Relaxed point defects in YBiO3 (R3c)

Each is one defect in a periodic cell, named by the atoms that it adds and removes. Nearby atoms may have rearranged, and its site needn't be the most stable one. Unless it was free, the lattice is the bulk crystal's, which may come from another functional.

One interstitial Ga atom (Bi12GaO36Y12, charge +3), loosely relaxed in r2SCAN:
61
Lattice="6.0547 -6.9914 -5.0092 -3.0274 8.7393 -5.0092 6.0547 6.9914 5.0092" pbc="T T T"
O 2.426 3.435 -8.507
O 4.61 1.858 -8.311
Y 2.8 5.411 -7.369
Bi 2.996 1.673 -6.673
O 4.292 -0.101 -5.923
O 6.642 1.535 -5.929
O 7.465 4.998 -5.861
O 3.901 3.888 -5.81
O 1.275 5.137 -5.758
O 3.771 6.654 -5.82
Y 6.002 3.478 -5.1
Y 8.902 8.464 -5.069
Y 3.239 8.596 -5.066
Y -0.003 3.479 -4.968
Bi 6.043 0.072 -4.355
Bi 9.053 4.99 -4.223
Bi 3.047 5.141 -4.208
Ga 7.233 -5.124 -4.03
O 7.747 -3.409 -3.604
O 2.796 10.403 -3.583
O 7.724 3.151 -3.472
O 8.387 -0.382 -3.389
O 2.221 -0.2 -3.356
O 4.994 2.167 -3.417
O 5.438 4.964 -3.374
O 1.979 7.564 -3.392
O 4.609 -1.784 -3.323
O 1.663 3.315 -3.309
O -0.718 5.013 -3.306
O 8.102 7.434 -3.275
O 4.712 8.448 -3.325
Y 9.099 1.608 -2.566
Y -0.028 7.06 -2.578
Y 2.986 1.731 -2.478
Y 6.076 6.913 -2.495
Y 3.137 12.259 -2.406
Bi 6.084 3.413 -1.88
Bi 9.13 -1.832 -1.799
Bi -0.085 3.536 -1.783
Bi 3.119 8.563 -1.765
Bi 2.987 -1.681 -1.735
O 10.011 0.126 -0.986
O 4.266 0.495 -0.899
O 7.533 1.476 -0.906
O 3.797 3.274 -0.905
O 9.696 3.254 -0.874
O 0.947 5.739 -0.948
O 4.278 6.757 -0.929
O 1.261 1.407 -0.808
O 7.022 5.635 -0.807
O 6.664 8.449 -0.762
O 4.015 10.828 -0.776
O 3.777 13.674 -0.788
Y 2.931 5.191 -0.056
Y 9.063 5.255 0.003
Bi 3.863 1.844 0.719
Bi 9.014 1.831 0.685
Bi 6.067 6.96 0.726
O 4.541 4.708 1.599
O 8.2 3.87 1.71
O 5.068 9.156 1.695

One interstitial Ga atom (Bi12GaO36Y12, charge +1), loosely relaxed in r2SCAN:
61
Lattice="6.0547 -6.9914 -5.0092 -3.0274 8.7393 -5.0092 6.0547 6.9914 5.0092" pbc="T T T"
O 2.845 3.345 -8.627
Bi 3.003 1.625 -6.794
O 4.253 -0.155 -5.953
O 1.322 4.959 -5.965
O 6.611 1.542 -5.946
O 4.016 3.942 -5.924
O 7.455 5.09 -5.847
O 3.6 6.737 -5.836
Y 6.032 3.521 -5.126
Y 3.103 8.674 -4.917
Bi 5.919 0.085 -4.33
Bi 3.005 5.125 -4.327
Bi 9.089 5.066 -4.224
O 4.919 2.236 -3.519
O -1.476 8.347 -3.483
O 8.071 -2.964 -3.395
O 4.672 -1.94 -3.415
O 2.412 -0.283 -3.373
O 1.551 3.174 -3.439
O 7.64 3.247 -3.415
O 5.369 5.049 -3.432
O 7.991 7.458 -3.353
O 8.279 -0.167 -3.324
O -0.68 4.942 -3.341
O 2.046 7.348 -3.323
O 4.715 8.541 -3.273
O 2.551 10.142 -3.131
Y 0.003 6.939 -2.564
Y 6.051 -3.433 -2.528
Y 2.947 1.715 -2.506
Y 9.003 1.747 -2.487
Y 6.016 6.966 -2.476
Y 3.092 12.235 -2.41
Bi 5.886 3.522 -1.938
Bi 3.073 -1.788 -1.821
Bi 9.005 -1.736 -1.812
Bi -0.064 3.391 -1.842
Bi 2.991 8.635 -1.683
O 3.427 3.625 -1.268
O 1.201 1.192 -1.007
O 9.944 0.38 -0.852
O 4.358 0.871 -0.874
O 9.736 3.255 -0.86
O 7.007 5.578 -0.833
O 0.864 5.737 -0.839
O 4.434 6.768 -0.789
O 6.76 8.46 -0.846
O 3.831 13.581 -0.802
O 7.462 1.589 -0.691
O 3.949 10.79 -0.745
Y 2.794 15.39 -0.183
Y 9.047 5.2 -0.029
Y 2.866 5.406 -0.036
Y 6.043 10.411 -0.039
Bi 3.959 2.446 0.628
Bi 9.065 1.723 0.711
Bi 6.068 6.947 0.74
Ga 1.643 1.376 0.853
O 8.144 3.892 1.739
O 4.966 9.12 1.662
O 4.698 5.176 1.806

One interstitial Ga atom (Bi12GaO36Y12, charge +2, atomic moments summing to 0.8 μB), loosely relaxed in r2SCAN:
61
Lattice="6.0547 -6.9914 -5.0092 -3.0274 8.7393 -5.0092 6.0547 6.9914 5.0092" pbc="T T T"
O 2.631 3.418 -8.526
Bi 3.023 1.703 -6.712
O 6.666 1.536 -5.959
O 4.278 -0.105 -5.907
O 3.961 3.918 -5.889
O 7.451 5.036 -5.867
O 3.727 6.689 -5.864
O 1.288 5.079 -5.798
Y 6.027 3.487 -5.146
Y 8.934 8.532 -5.077
Y 3.156 8.601 -5.019
Bi 5.957 0.095 -4.354
Bi 3.028 5.113 -4.252
Bi 9.032 5.045 -4.207
O 7.81 -3.287 -3.539
O 4.943 2.199 -3.518
O 7.702 3.178 -3.47
O 4.615 -1.786 -3.357
O 8.401 -0.333 -3.367
O 2.246 -0.21 -3.362
O 1.595 3.297 -3.391
O 5.46 5.005 -3.439
O 2.034 7.416 -3.366
O 4.745 8.448 -3.352
O -0.759 4.998 -3.311
O 8.088 7.488 -3.292
O -1.412 8.726 -3.312
O 2.745 10.212 -3.275
Y -0.017 7.027 -2.59
Y 9.055 1.647 -2.535
Y 2.94 1.756 -2.521
Y 6.079 6.935 -2.506
Y 5.828 -3.356 -2.422
Y 3.143 12.24 -2.382
Bi 9.032 -1.878 -1.855
Bi 5.986 3.474 -1.941
Bi 2.967 -1.653 -1.772
Bi -0.103 3.491 -1.784
Bi 3.076 8.607 -1.76
O 3.605 3.54 -1.239
O 4.312 0.661 -0.953
O 9.977 0.236 -0.871
O 9.706 3.236 -0.871
O 0.871 5.738 -0.916
O 4.368 6.732 -0.897
O 1.267 1.447 -0.823
O 7.485 1.484 -0.831
O 7.022 5.596 -0.837
O 6.666 8.44 -0.767
O 3.77 13.694 -0.792
O 3.97 10.838 -0.728
Y 2.878 5.305 -0.112
Y 9.047 5.211 0.001
Y 6.025 10.453 0.03
Bi 4.06 2.243 0.553
Bi 9.033 1.673 0.661
Bi 6.026 6.929 0.691
Ga 1.461 1.821 1.021
O 4.529 4.698 1.561
O 5.03 9.122 1.697
O 8.177 3.922 1.759
